Relaxed point defects in InCdLiI4 (Pnma)

Each is one defect in a periodic cell, named by the atoms that it adds and removes. Nearby atoms may have rearranged, and its site needn't be the most stable one. Unless it was free, the lattice is the bulk crystal's, which may come from another functional.

One I vacancy (Cd12I47In12Li12, charge +1), relaxed in r2SCAN:
83
Lattice="0 -12.9808 0 -13.6748 0 0 0 0 -16.7207" pbc="T T T"
I -5.157 -11.905 -16.256
I -5.135 -7.582 -16.202
I -5.143 -3.258 -16.207
I -1.146 -11.899 -15.387
I -1.129 -7.607 -15.362
I -1.134 -3.214 -15.358
Li -12.742 -9.76 -15.314
Li -12.743 -1.062 -15.311
Cd -8.016 -11.902 -15.167
Li -12.8 -5.411 -15.247
Cd -7.99 -7.586 -15.126
Cd -7.993 -3.243 -15.129
I -10.877 -11.904 -14.276
I -10.837 -7.584 -14.228
I -10.836 -3.236 -14.231
In -3.198 -9.753 -13.755
In -3.14 -5.41 -13.777
In -3.201 -1.065 -13.767
I -7.27 -9.784 -13.226
I -7.186 -5.413 -13.248
I -7.271 -1.045 -13.237
I -0.283 -5.406 -11.864
I -0.374 -9.776 -11.838
I -0.38 -1.038 -11.826
In -10.318 -9.61 -11.669
In -10.307 -1.22 -11.665
In -9.882 -5.415 -11.255
I -3.896 -7.513 -10.91
I -3.898 -3.303 -10.911
I -4.148 -11.899 -10.749
Cd -1.09 -7.549 -9.953
Cd -1.1 -3.265 -9.954
Cd -1.246 -11.896 -9.908
I -7.894 -7.664 -9.761
Li -5.912 -5.411 -9.834
I -7.898 -3.164 -9.76
Li -5.463 -9.458 -9.723
Li -5.466 -1.359 -9.719
I -11.931 -7.595 -8.854
I -11.938 -3.219 -8.864
I -11.888 -11.897 -8.837
I -1.69 -9.729 -7.879
I -1.664 -5.409 -7.873
I -1.693 -1.091 -7.879
I -5.786 -9.791 -6.984
I -5.723 -5.407 -6.997
I -5.788 -1.025 -6.984
Li -7.839 -7.564 -6.92
Li -7.84 -3.256 -6.916
Cd -12.47 -9.756 -6.763
Cd -12.498 -5.409 -6.764
Cd -12.477 -1.064 -6.771
Li -7.689 -11.901 -6.086
I -9.692 -5.412 -5.906
I -9.689 -9.724 -5.792
I -9.69 -1.096 -5.803
In -3.586 -11.899 -5.359
In -3.696 -7.575 -5.343
In -3.686 -3.243 -5.331
I -13.336 -11.902 -4.899
I -13.329 -7.578 -4.909
I -13.32 -3.244 -4.91
I -6.482 -11.904 -3.466
I -6.5 -7.571 -3.467
I -6.499 -3.25 -3.465
In -10.51 -7.551 -3.018
In -10.505 -3.266 -3.015
In -10.55 -11.904 -2.949
I -2.868 -9.735 -2.516
I -2.885 -5.418 -2.507
I -2.869 -1.083 -2.509
Cd -5.659 -9.701 -1.576
Cd -5.683 -5.417 -1.596
Cd -5.66 -1.127 -1.569
Li -0.995 -11.899 -1.515
Li -0.982 -7.569 -1.511
Li -0.982 -3.251 -1.51
I -12.584 -9.729 -1.405
I -12.609 -5.404 -1.358
I -12.583 -1.093 -1.402
I -8.546 -9.729 -0.51
I -8.537 -5.412 -0.475
I -8.541 -1.099 -0.511

One I vacancy (Cd12I47In12Li12, charge -1), relaxed in r2SCAN:
83
Lattice="0 -12.9808 0 -13.6748 0 0 0 0 -16.7207" pbc="T T T"
I -5.114 -7.566 -16.127
I -5.111 -3.266 -16.136
I -5.021 -11.906 -15.967
I -1.091 -7.566 -15.379
I -1.083 -3.257 -15.387
I -1.069 -11.901 -15.297
Li -12.706 -5.418 -15.298
Li -12.678 -9.736 -15.203
Cd -7.931 -7.608 -15.171
Cd -7.925 -3.22 -15.171
Li -12.672 -1.086 -15.216
Cd -7.857 -11.906 -15.127
I -10.781 -7.575 -14.316
I -10.767 -3.251 -14.314
I -10.737 -11.904 -14.196
In -3.365 -5.415 -13.871
In -3.347 -9.756 -13.832
In -3.33 -1.073 -13.849
I -7.214 -9.706 -13.171
I -7.254 -5.412 -13.214
I -7.208 -1.132 -13.167
I -0.37 -9.712 -11.797
I -0.366 -5.399 -11.83
I -0.367 -1.098 -11.79
In -10.022 -9.717 -11.413
In -9.983 -5.41 -11.372
In -10.015 -1.114 -11.414
I -4.028 -11.895 -10.851
I -4.04 -7.56 -10.757
I -4.04 -3.244 -10.752
Cd -1.222 -11.892 -9.986
Cd -1.221 -7.528 -9.984
Cd -1.223 -3.281 -9.984
I -7.976 -11.901 -9.751
Li -5.858 -9.712 -9.762
Li -5.859 -1.105 -9.767
I -7.969 -7.566 -9.653
Li -5.841 -5.409 -9.739
I -7.97 -3.257 -9.652
I -12.001 -11.897 -8.844
I -12.008 -7.562 -8.837
I -12.01 -3.24 -8.837
I -1.711 -9.735 -7.843
I -1.716 -5.405 -7.835
I -1.702 -1.071 -7.849
Li -7.86 -11.901 -6.96
I -5.748 -9.8 -6.891
I -5.758 -5.405 -6.879
I -5.74 -1.013 -6.899
Cd -12.483 -9.72 -6.788
Li -7.767 -7.608 -6.808
Cd -12.509 -5.405 -6.753
Li -7.765 -3.203 -6.804
Cd -12.486 -1.089 -6.789
I -9.681 -9.749 -5.865
I -9.687 -1.057 -5.86
I -9.702 -5.409 -5.793
In -3.179 -11.896 -5.36
In -3.705 -7.626 -5.291
In -3.707 -3.182 -5.29
I -13.298 -11.895 -4.882
I -13.315 -7.587 -4.873
I -13.307 -3.223 -4.87
I -6.419 -7.727 -3.391
I -6.417 -3.083 -3.389
In -10.466 -7.599 -2.991
In -10.452 -3.222 -3.002
In -10.545 -11.896 -2.823
I -2.859 -9.788 -2.547
I -2.873 -5.407 -2.485
I -2.858 -1.019 -2.543
Cd -5.899 -10.527 -2.42
Cd -5.9 -0.284 -2.411
Li -0.993 -7.598 -1.477
Li -0.988 -3.224 -1.484
Li -1.079 -11.896 -1.443
I -12.547 -5.41 -1.424
Cd -5.597 -5.418 -1.429
I -12.549 -1.07 -1.353
I -12.551 -9.748 -1.337
I -8.467 -5.407 -0.562
I -8.438 -9.796 -0.504
I -8.433 -1.021 -0.501

One Li vacancy (Cd12I48In12Li11, charge -1), relaxed in r2SCAN:
83
Lattice="0 -12.9808 0 -13.6748 0 0 0 0 -16.7207" pbc="T T T"
I -5.134 -11.901 -16.198
I -5.144 -7.585 -16.212
I -5.139 -3.244 -16.211
I -1.106 -11.899 -15.343
Li -12.666 -9.729 -15.277
I -1.117 -7.583 -15.321
Li -12.665 -5.407 -15.271
I -1.119 -3.235 -15.321
Li -12.666 -1.089 -15.279
Cd -8.025 -11.899 -15.153
Cd -8.031 -7.571 -15.154
Cd -8.03 -3.248 -15.158
I -10.833 -7.566 -14.25
I -10.832 -3.253 -14.255
I -10.828 -11.899 -14.249
In -3.165 -9.745 -13.713
In -3.17 -5.411 -13.73
In -3.16 -1.078 -13.716
I -7.202 -9.723 -13.276
I -7.209 -5.41 -13.251
I -7.203 -1.101 -13.276
I -0.345 -9.732 -11.831
I -0.364 -5.407 -11.83
I -0.346 -1.083 -11.825
In -10.009 -5.412 -11.383
In -9.932 -9.804 -11.31
In -9.928 -1.031 -11.313
I -3.99 -7.576 -10.859
I -3.988 -3.246 -10.856
I -3.946 -11.905 -10.822
Cd -1.183 -7.575 -9.951
Cd -1.182 -3.241 -9.95
Cd -1.13 -11.897 -9.935
I -7.907 -11.908 -9.781
Li -5.864 -9.776 -9.793
Li -5.852 -5.412 -9.83
Li -5.857 -1.072 -9.787
I -7.955 -7.577 -9.734
I -7.955 -3.248 -9.73
I -11.988 -7.558 -8.853
I -11.992 -3.256 -8.856
I -11.941 -11.895 -8.819
I -1.668 -9.729 -7.858
I -1.722 -5.406 -7.89
I -1.67 -1.091 -7.86
I -5.688 -9.652 -6.983
I -5.758 -5.403 -6.995
I -5.685 -1.163 -6.976
Li -7.823 -7.636 -6.879
Li -7.834 -3.172 -6.87
Cd -12.5 -5.407 -6.765
Cd -12.486 -9.712 -6.735
Cd -12.492 -1.099 -6.737
I -9.688 -5.41 -5.893
I -9.749 -9.679 -5.763
I -9.754 -1.131 -5.772
In -3.819 -11.898 -5.444
In -3.696 -7.555 -5.428
In -3.695 -3.258 -5.417
I -13.343 -11.897 -4.893
I -13.37 -7.539 -4.883
I -13.37 -3.277 -4.879
I -6.481 -11.893 -3.465
I -6.468 -7.569 -3.458
I -6.468 -3.252 -3.459
In -10.472 -11.897 -3.116
In -10.517 -7.569 -3.073
In -10.509 -3.236 -3.081
I -2.844 -9.73 -2.476
I -2.841 -1.088 -2.478
I -2.838 -5.407 -2.407
Cd -5.634 -9.749 -1.594
Cd -5.64 -5.411 -1.586
Cd -5.639 -1.069 -1.595
Li -0.981 -11.896 -1.49
Li -0.99 -7.56 -1.461
Li -0.989 -3.254 -1.459
I -12.564 -9.725 -1.39
I -12.598 -5.4 -1.354
I -12.566 -1.088 -1.392
I -8.527 -9.732 -0.518
I -8.522 -5.41 -0.501
I -8.532 -1.079 -0.515

One Cd vacancy (Cd11I48In12Li12, charge -2), relaxed in r2SCAN:
83
Lattice="0 -12.9808 0 -13.6748 0 0 0 0 -16.7207" pbc="T T T"
I -5.177 -11.885 -16.281
I -5.107 -7.545 -16.25
I -5.095 -3.259 -16.244
I -1.2 -11.907 -15.351
I -1.116 -7.582 -15.33
I -1.115 -3.251 -15.332
Li -12.72 -5.417 -15.247
Li -12.677 -9.887 -15.139
Cd -7.977 -7.699 -15.1
Cd -7.978 -3.101 -15.1
Li -12.675 -0.935 -15.139
I -10.834 -7.577 -14.286
I -10.833 -3.237 -14.285
I -10.916 -11.899 -14.127
In -3.162 -5.417 -13.763
In -3.35 -1.07 -13.761
In -3.366 -9.763 -13.729
I -7.236 -5.407 -13.303
I -7.11 -9.698 -13.181
I -7.114 -1.111 -13.176
I -0.406 -9.725 -11.819
I -0.367 -5.408 -11.825
I -0.402 -1.096 -11.82
In -9.945 -9.79 -11.655
In -9.935 -1.034 -11.641
In -9.969 -5.411 -11.386
I -3.999 -11.901 -10.899
I -3.999 -7.554 -10.838
I -3.995 -3.268 -10.842
Li -6.03 -9.692 -10.055
Li -6.025 -1.135 -10.054
Cd -1.192 -11.902 -9.951
Cd -1.198 -7.582 -9.929
Cd -1.202 -3.239 -9.944
Li -5.923 -5.413 -9.805
I -7.972 -11.904 -9.744
I -7.978 -7.512 -9.674
I -7.978 -3.311 -9.675
I -11.997 -3.242 -8.852
I -11.98 -11.9 -8.841
I -11.993 -7.584 -8.84
I -1.697 -5.408 -7.851
I -1.704 -9.755 -7.832
I -1.703 -1.075 -7.842
I -5.716 -9.729 -7.065
I -5.716 -1.089 -7.06
I -5.678 -5.408 -6.968
Li -7.793 -11.902 -6.892
Li -7.81 -7.556 -6.846
Cd -12.459 -5.414 -6.753
Li -7.809 -3.267 -6.846
Cd -12.46 -1.085 -6.752
Cd -12.453 -9.748 -6.737
I -9.64 -5.412 -5.873
I -9.65 -9.739 -5.841
I -9.652 -1.083 -5.845
In -3.737 -11.897 -5.38
In -3.639 -7.605 -5.372
In -3.636 -3.216 -5.364
I -13.284 -11.905 -4.861
I -13.296 -7.58 -4.88
I -13.298 -3.252 -4.886
I -6.5 -11.882 -3.535
I -6.418 -7.572 -3.508
I -6.406 -3.224 -3.52
In -10.445 -11.905 -2.813
In -10.344 -7.595 -2.817
In -10.334 -3.222 -2.839
I -2.861 -9.721 -2.511
I -2.828 -5.404 -2.499
I -2.855 -1.081 -2.511
Cd -5.673 -5.398 -1.609
Li -1.066 -11.902 -1.459
Cd -5.707 -9.78 -1.534
Li -0.974 -7.577 -1.453
Li -0.974 -3.246 -1.453
Cd -5.705 -1.014 -1.533
I -12.568 -9.748 -1.322
I -12.56 -5.412 -1.342
I -12.567 -1.088 -1.322
I -8.528 -1.149 -0.558
I -8.521 -9.649 -0.548
I -8.499 -5.407 -0.516

One Cd vacancy (Cd11I48In12Li12, charge -1, atomic moments summing to 0.7 μB), loosely relaxed in r2SCAN:
83
Lattice="0 -12.9808 0 -13.6748 0 0 0 0 -16.7207" pbc="T T T"
I -5.115 -11.891 -16.299
I -5.081 -7.532 -16.266
I -5.087 -3.271 -16.265
I -1.125 -11.909 -15.311
I -1.104 -7.593 -15.327
I -1.105 -3.243 -15.322
Cd -7.948 -7.651 -15.151
Li -12.804 -5.419 -15.206
Li -12.749 -9.803 -15.09
Cd -7.951 -3.138 -15.144
Li -12.738 -1.02 -15.091
I -10.782 -3.191 -14.161
I -10.783 -7.624 -14.139
I -10.891 -11.883 -13.87
In -3.289 -9.768 -13.719
In -3.188 -5.417 -13.738
In -3.281 -1.073 -13.721
I -7.23 -5.402 -13.292
I -7.05 -9.692 -13.197
I -7.052 -1.129 -13.188
I -0.416 -9.722 -11.807
I -0.366 -5.41 -11.826
I -0.413 -1.103 -11.803
In -9.668 -9.802 -11.716
In -9.705 -1.038 -11.687
In -10.016 -5.401 -11.382
I -4.015 -11.903 -10.898
I -3.999 -7.539 -10.858
I -3.997 -3.283 -10.864
Li -5.932 -9.654 -10.09
Li -5.937 -1.166 -10.091
Cd -1.194 -11.903 -9.926
Cd -1.189 -7.575 -9.911
Li -5.897 -5.412 -9.886
Cd -1.195 -3.254 -9.916
I -7.997 -11.885 -9.802
I -8.015 -7.575 -9.721
I -8.006 -3.258 -9.711
I -11.987 -11.901 -8.86
I -11.999 -3.243 -8.857
I -11.997 -7.589 -8.848
I -1.721 -9.754 -7.835
I -1.707 -5.419 -7.843
I -1.722 -1.083 -7.845
I -5.761 -9.737 -7.109
I -5.766 -1.067 -7.114
I -5.733 -5.409 -7.048
Li -7.826 -11.897 -6.815
Li -7.848 -7.572 -6.833
Li -7.843 -3.247 -6.83
Cd -12.483 -1.085 -6.76
Cd -12.478 -9.751 -6.749
Cd -12.469 -5.416 -6.746
I -9.659 -5.412 -5.875
I -9.669 -9.74 -5.844
I -9.669 -1.084 -5.849
In -3.775 -11.902 -5.397
In -3.703 -7.599 -5.371
In -3.698 -3.224 -5.361
I -13.306 -11.908 -4.86
I -13.309 -7.584 -4.879
I -13.314 -3.251 -4.88
I -6.522 -11.883 -3.539
I -6.438 -7.563 -3.516
I -6.445 -3.233 -3.52
In -10.487 -11.902 -2.857
In -10.389 -3.208 -2.86
In -10.398 -7.601 -2.85
I -2.874 -9.71 -2.561
I -2.837 -5.402 -2.552
I -2.883 -1.099 -2.559
Cd -5.664 -5.396 -1.624
Li -1.077 -11.905 -1.467
Cd -5.706 -9.782 -1.537
Li -0.968 -7.584 -1.487
Li -0.971 -3.242 -1.481
Cd -5.716 -1.012 -1.539
I -12.569 -9.751 -1.287
I -12.567 -5.412 -1.31
I -12.575 -1.079 -1.291
I -8.525 -9.649 -0.524
I -8.513 -5.387 -0.48
I -8.526 -1.149 -0.522

One In vacancy (Cd12I48In11Li12, charge -1), loosely relaxed in r2SCAN:
83
Lattice="0 -12.9808 0 -13.6748 0 0 0 0 -16.7207" pbc="T T T"
I -5.15 -11.9 -16.184
I -5.159 -7.58 -16.203
I -5.153 -3.247 -16.202
I -1.107 -11.9 -15.353
Li -12.678 -9.735 -15.266
I -1.111 -7.567 -15.327
Li -12.673 -5.411 -15.26
I -1.104 -3.253 -15.324
Li -12.675 -1.082 -15.272
Cd -8.017 -11.901 -15.143
Cd -8.022 -7.577 -15.147
Cd -8.019 -3.245 -15.143
I -10.832 -11.901 -14.241
I -10.831 -7.573 -14.247
I -10.833 -3.247 -14.244
In -3.171 -9.743 -13.722
In -3.181 -5.409 -13.727
In -3.169 -1.075 -13.732
I -7.219 -5.414 -13.264
I -7.204 -9.735 -13.244
I -7.208 -1.086 -13.242
I -0.354 -9.738 -11.855
I -0.368 -5.403 -11.831
I -0.358 -1.087 -11.843
In -9.998 -9.743 -11.352
In -10.029 -5.411 -11.366
In -10.003 -1.077 -11.358
I -3.996 -11.9 -10.863
I -3.997 -7.571 -10.863
I -3.992 -3.25 -10.858
Cd -1.187 -11.9 -9.946
Cd -1.183 -7.588 -9.931
Cd -1.184 -3.235 -9.929
Li -5.853 -9.727 -9.79
I -7.961 -7.552 -9.777
Li -5.841 -5.409 -9.818
I -7.969 -3.267 -9.778
Li -5.847 -1.117 -9.796
I -7.954 -11.898 -9.733
I -11.962 -11.903 -8.886
I -11.953 -7.57 -8.88
I -11.962 -3.245 -8.876
I -1.703 -9.749 -7.863
I -1.686 -5.406 -7.857
I -1.698 -1.081 -7.87
I -5.759 -9.703 -7.003
I -5.709 -5.406 -6.991
I -5.759 -1.113 -7.007
Li -7.689 -11.887 -6.853
Li -7.753 -7.603 -6.922
Li -7.753 -3.207 -6.922
Cd -12.493 -9.744 -6.781
Cd -12.474 -5.413 -6.781
Cd -12.496 -1.08 -6.774
I -9.68 -9.736 -5.869
I -9.67 -5.41 -5.884
I -9.686 -1.083 -5.869
In -3.714 -7.718 -5.374
In -3.716 -3.088 -5.376
I -13.314 -11.9 -4.904
I -13.31 -7.573 -4.896
I -13.309 -3.254 -4.902
I -6.485 -7.576 -3.452
I -6.485 -3.244 -3.453
I -6.497 -11.895 -3.445
In -10.459 -11.899 -3.046
In -10.522 -7.579 -3.007
In -10.518 -3.24 -3.008
I -2.842 -5.408 -2.468
I -2.825 -9.721 -2.411
I -2.821 -1.099 -2.403
Cd -5.629 -9.772 -1.624
Cd -5.632 -5.411 -1.583
Cd -5.632 -1.048 -1.625
Li -1.046 -11.897 -1.505
Li -1.055 -7.591 -1.455
Li -1.051 -3.228 -1.453
I -12.556 -9.735 -1.383
I -12.565 -5.413 -1.377
I -12.555 -1.084 -1.389
I -8.531 -9.727 -0.476
I -8.536 -5.408 -0.505
I -8.533 -1.094 -0.479

One interstitial I atom (Cd12I49In12Li12, charge +1), loosely relaxed in r2SCAN:
85
Lattice="0 -12.9808 0 -13.6748 0 0 0 0 -16.7207" pbc="T T T"
I -5.168 -11.887 -16.352
I -5.15 -7.637 -16.351
I -5.209 -3.265 -16.256
I -1.175 -3.257 -15.364
I -1.082 -11.947 -15.196
I -1.097 -7.559 -15.168
Li -12.699 -5.376 -15.186
Li -12.705 -1.134 -15.198
Cd -8.052 -3.256 -15.121
Cd -7.987 -11.957 -15.032
Cd -7.984 -7.551 -15.026
Li -12.762 -9.75 -14.71
I -10.852 -3.258 -14.187
I -10.794 -11.935 -14.114
I -10.795 -7.56 -14.094
In -3.256 -5.398 -13.703
In -3.226 -1.118 -13.703
In -3.308 -9.77 -13.63
I -7.128 -9.758 -13.219
I -7.162 -5.394 -13.226
I -7.167 -1.122 -13.216
I -0.359 -9.758 -11.863
I -0.357 -5.408 -11.868
I -0.359 -1.124 -11.866
In -10.004 -9.748 -11.308
In -10.062 -5.413 -11.337
In -10.047 -1.09 -11.335
I -3.983 -11.915 -10.855
I -3.984 -7.589 -10.911
I -4.022 -3.268 -10.899
Cd -1.163 -11.945 -9.997
Cd -1.176 -7.563 -9.998
Cd -1.203 -3.283 -10.012
Li -5.914 -9.74 -9.886
Li -5.911 -5.4 -9.931
Li -5.925 -1.108 -9.918
I -7.947 -7.571 -9.759
I -7.969 -3.252 -9.764
I -7.954 -11.91 -9.728
I -11.98 -11.931 -8.912
I -11.973 -7.59 -8.923
I -11.971 -3.276 -8.874
I -1.694 -9.748 -7.913
I -1.715 -5.423 -7.919
I -1.696 -1.151 -7.924
I -5.779 -5.37 -7.085
I -5.775 -1.14 -7.068
I -5.702 -9.738 -7.032
Li -7.771 -11.899 -6.877
Li -7.814 -7.539 -6.925
Li -7.846 -3.272 -6.944
Cd -12.476 -9.753 -6.84
Cd -12.525 -5.416 -6.842
Cd -12.496 -1.12 -6.822
In -3.556 -12.025 -5.867
I -9.672 -9.742 -5.896
I -9.698 -5.398 -5.933
I -9.692 -1.106 -5.898
In -3.698 -7.442 -5.576
In -3.757 -3.25 -5.409
I -13.299 -11.93 -4.992
I -13.273 -7.573 -4.982
I -13.34 -3.263 -4.928
I -6.798 -11.996 -3.527
I -6.699 -7.509 -3.537
I -6.572 -3.267 -3.493
In -10.324 -7.417 -3.262
In -10.336 -12.024 -3.238
I -3.551 -9.9 -3.203
In -10.586 -3.248 -3.013
I -2.979 -1.124 -2.567
I -2.986 -5.432 -2.538
I -0.917 -9.731 -1.944
Cd -6.041 -9.753 -1.655
Cd -5.792 -5.417 -1.589
Cd -5.796 -1.094 -1.624
Li -1 -3.237 -1.485
I -12.615 -5.397 -1.351
I -12.612 -1.095 -1.359
Li -1.223 -12.533 -1.137
Li -1.215 -6.944 -1.089
I -11.975 -9.688 -0.875
I -8.603 -5.457 -0.436
I -8.619 -1.078 -0.433
I -8.654 -9.741 -0.346

One interstitial I atom (Cd12I49In12Li12, charge -1), relaxed in r2SCAN:
85
Lattice="0 -12.9808 0 -13.6748 0 0 0 0 -16.7207" pbc="T T T"
I -5.192 -11.956 -16.406
I -5.133 -7.624 -16.351
I -5.206 -3.336 -16.416
I -0.957 -11.943 -15.567
I -0.945 -7.701 -15.595
I -1.03 -3.504 -15.614
Li -12.702 -9.859 -15.435
Li -12.72 -5.515 -15.447
Li -12.967 -1.291 -15.359
Cd -8.088 -11.932 -15.183
Cd -7.998 -7.618 -15.167
Cd -8.107 -3.297 -15.214
I -10.787 -7.624 -14.251
I -10.906 -3.323 -14.29
I -10.864 -11.906 -14.229
In -3.386 -11.229 -13.654
In -3.406 -4.358 -13.608
I -3.651 -1.246 -13.589
In -3.329 -7.892 -13.514
I -7.144 -9.778 -13.297
I -7.188 -5.432 -13.304
I -7.454 -1.134 -13.311
I -0.536 -9.748 -11.772
I -0.533 -5.48 -11.772
I -0.246 -1.123 -11.676
In -10.203 -1.142 -11.454
In -10.024 -9.8 -11.44
In -10.023 -5.444 -11.407
I -4.059 -11.916 -10.35
I -4.12 -7.63 -10.281
I -4.054 -3.39 -10.325
Cd -1.187 -11.962 -9.896
Cd -1.182 -3.267 -9.901
I -8.007 -11.957 -9.775
Cd -1.229 -7.611 -9.81
I -8.003 -3.307 -9.751
Li -5.836 -1.16 -9.811
Li -5.916 -9.82 -9.68
I -8.041 -7.613 -9.725
Li -5.928 -5.464 -9.646
I -12.019 -7.625 -8.853
I -11.986 -11.914 -8.836
I -11.99 -3.345 -8.823
I -1.681 -9.801 -7.706
I -1.679 -5.457 -7.693
I -1.662 -1.14 -7.733
I -5.781 -1.135 -6.976
Li -7.827 -11.975 -6.94
I -5.814 -9.787 -6.897
Li -7.856 -7.632 -6.881
I -5.804 -5.472 -6.87
Li -7.822 -3.297 -6.91
Cd -12.485 -1.147 -6.774
Cd -12.486 -9.801 -6.743
Cd -12.495 -5.476 -6.73
I -9.685 -9.808 -5.877
I -9.695 -5.475 -5.872
I -9.681 -1.151 -5.938
In -3.663 -11.962 -5.418
In -3.613 -7.633 -5.418
In -3.647 -3.284 -5.408
I -13.276 -11.99 -4.855
I -13.275 -7.653 -4.852
I -13.28 -3.298 -4.847
I -6.528 -11.95 -3.571
I -6.546 -3.294 -3.582
I -6.501 -7.637 -3.511
In -10.438 -12.023 -3.051
In -10.391 -7.662 -3.047
In -10.441 -3.306 -3.042
I -2.842 -5.491 -2.653
I -2.828 -9.808 -2.616
I -2.859 -1.161 -2.613
Li -0.889 -11.983 -1.652
Cd -5.649 -9.809 -1.689
Li -0.872 -7.677 -1.714
Cd -5.669 -5.44 -1.711
Li -0.901 -3.375 -1.69
Cd -5.684 -1.15 -1.736
I -12.465 -5.518 -1.551
I -12.455 -9.838 -1.539
I -12.529 -1.185 -1.457
I -8.575 -1.127 -0.576
I -8.556 -9.78 -0.526
I -8.571 -5.492 -0.539

One interstitial I atom (Cd12I49In12Li12, charge -2, atomic moments summing to 0.5 μB), relaxed in r2SCAN:
85
Lattice="0 -12.9808 0 -13.6748 0 0 0 0 -16.7207" pbc="T T T"
I -5.106 -3.36 -16.51
I -5.174 -11.96 -16.432
I -5.107 -7.653 -16.386
I -0.983 -11.923 -15.588
I -0.967 -7.678 -15.598
I -1.062 -3.487 -15.648
Li -12.728 -9.835 -15.411
Li -12.735 -5.482 -15.397
Li -12.987 -1.275 -15.315
Cd -8.11 -11.972 -15.159
Cd -8.026 -7.59 -15.165
Cd -8.153 -3.298 -15.169
I -10.91 -11.895 -14.218
I -10.834 -7.62 -14.238
I -11.05 -3.307 -14.124
In -3.407 -11.186 -13.673
In -3.457 -4.313 -13.67
I -3.665 -1.229 -13.614
In -3.379 -7.805 -13.533
I -7.169 -9.779 -13.3
I -7.136 -5.541 -13.219
I -7.469 -1.043 -13.186
I -0.536 -9.767 -11.787
I -0.537 -5.498 -11.786
I -0.258 -1.121 -11.699
In -9.987 -5.434 -11.464
In -10.209 -1.138 -11.484
In -10.013 -9.802 -11.423
I -4.071 -11.906 -10.374
I -4.06 -3.382 -10.353
I -4.128 -7.632 -10.292
Cd -1.189 -11.975 -9.911
Cd -1.18 -3.278 -9.93
Cd -1.232 -7.624 -9.82
Li -5.871 -1.145 -9.843
I -8.023 -11.934 -9.72
Li -5.937 -9.817 -9.686
I -8.051 -7.633 -9.688
Li -5.947 -5.464 -9.681
I -8.009 -3.308 -9.728
I -11.977 -11.915 -8.811
I -12.018 -7.636 -8.848
I -11.98 -3.35 -8.822
I -1.66 -1.149 -7.751
I -1.683 -9.815 -7.719
I -1.679 -5.452 -7.701
I -5.772 -1.138 -6.995
Li -7.828 -11.964 -6.905
I -5.792 -9.793 -6.905
Li -7.853 -7.639 -6.856
I -5.796 -5.487 -6.896
Li -7.813 -3.299 -6.886
Cd -12.477 -1.151 -6.761
Cd -12.482 -9.802 -6.721
Cd -12.487 -5.482 -6.728
I -9.672 -9.804 -5.883
I -9.684 -5.473 -5.86
I -9.67 -1.151 -5.911
In -3.638 -11.98 -5.435
In -3.58 -7.645 -5.44
In -3.638 -3.296 -5.43
I -13.29 -11.99 -4.852
I -13.287 -7.649 -4.852
I -13.277 -3.299 -4.845
I -6.497 -11.972 -3.586
I -6.532 -3.311 -3.618
I -6.46 -7.667 -3.542
In -10.368 -12.003 -2.979
In -10.324 -7.658 -2.967
In -10.389 -3.304 -2.961
I -2.818 -5.505 -2.697
I -2.804 -9.823 -2.643
I -2.851 -1.16 -2.647
Li -0.882 -11.979 -1.684
Cd -5.641 -9.83 -1.692
Li -0.861 -7.671 -1.722
Cd -5.67 -5.462 -1.722
Li -0.903 -3.37 -1.712
Cd -5.689 -1.178 -1.729
I -12.453 -9.828 -1.515
I -12.456 -5.51 -1.525
I -12.515 -1.179 -1.431
I -8.562 -5.593 -0.635
I -8.572 -1.058 -0.634
I -8.55 -9.792 -0.513

One interstitial Li atom (Cd12I48In12Li13, charge +1), relaxed in r2SCAN:
85
Lattice="0 -12.9808 0 -13.6748 0 0 0 0 -16.7207" pbc="T T T"
I -5.178 -11.908 -16.221
I -5.198 -7.564 -16.226
I -5.108 -3.257 -16.243
I -1.141 -11.902 -15.347
I -1.169 -7.618 -15.332
I -1.136 -3.255 -15.295
Li -12.708 -9.754 -15.236
Cd -8.049 -11.897 -15.128
Cd -8.076 -7.587 -15.124
Li -12.873 -5.51 -15.073
Cd -7.89 -3.25 -15.055
Li -12.798 -1.017 -15.122
I -10.825 -3.247 -14.321
I -10.843 -11.903 -14.212
I -10.865 -7.587 -14.201
In -3.226 -9.762 -13.652
In -3.221 -5.421 -13.686
In -3.194 -1.079 -13.685
I -7.213 -9.744 -13.252
I -7.216 -5.429 -13.24
I -7.195 -1.072 -13.239
I -0.367 -9.751 -11.833
I -0.359 -5.427 -11.845
I -0.355 -1.076 -11.833
In -10.033 -9.746 -11.386
In -9.992 -5.438 -11.273
In -9.975 -1.057 -11.28
I -3.986 -3.252 -10.857
I -3.988 -11.903 -10.819
I -3.987 -7.587 -10.839
Cd -1.181 -3.252 -9.982
Cd -1.177 -11.895 -9.931
Cd -1.175 -7.598 -9.948
Li -5.827 -9.736 -9.84
Li -5.828 -5.429 -9.832
I -7.926 -3.253 -9.753
Li -5.83 -1.072 -9.822
I -7.949 -11.908 -9.72
I -7.95 -7.574 -9.732
I -11.977 -7.597 -8.861
I -11.994 -3.253 -8.884
I -11.98 -11.903 -8.842
I -1.692 -5.416 -7.883
I -1.7 -1.109 -7.862
I -1.671 -9.744 -7.826
I -5.711 -9.739 -6.986
I -5.7 -5.417 -6.989
Li -7.731 -3.26 -6.95
I -5.711 -1.09 -6.977
Li -7.754 -11.857 -6.876
Li -7.753 -7.62 -6.89
Cd -12.527 -5.436 -6.828
Cd -12.536 -1.088 -6.805
Cd -12.481 -9.75 -6.732
I -9.673 -5.416 -5.948
I -9.681 -1.112 -5.913
I -9.684 -9.749 -5.819
In -3.643 -3.255 -5.4
In -3.644 -11.911 -5.34
In -3.638 -7.583 -5.341
I -13.301 -11.94 -4.864
I -13.299 -7.56 -4.878
I -13.26 -3.277 -4.901
In -10.246 -3.281 -3.573
I -6.483 -11.916 -3.472
I -6.482 -7.555 -3.466
I -6.444 -3.257 -3.466
In -10.495 -11.908 -2.985
In -10.524 -7.589 -2.952
I -2.883 -9.756 -2.473
I -2.788 -5.427 -2.481
I -2.794 -1.096 -2.478
Cd -5.695 -9.736 -1.588
Cd -5.585 -5.424 -1.606
Cd -5.602 -1.074 -1.6
Li -1.058 -11.881 -1.445
I -12.585 -9.759 -1.378
Li -1.094 -7.665 -1.429
Li -0.993 -3.265 -1.419
I -12.543 -5.385 -1.259
I -12.511 -1.176 -1.292
I -8.574 -9.735 -0.509
I -8.536 -5.355 -0.486
I -8.515 -1.137 -0.485
Li -10.838 -3.304 -0.401
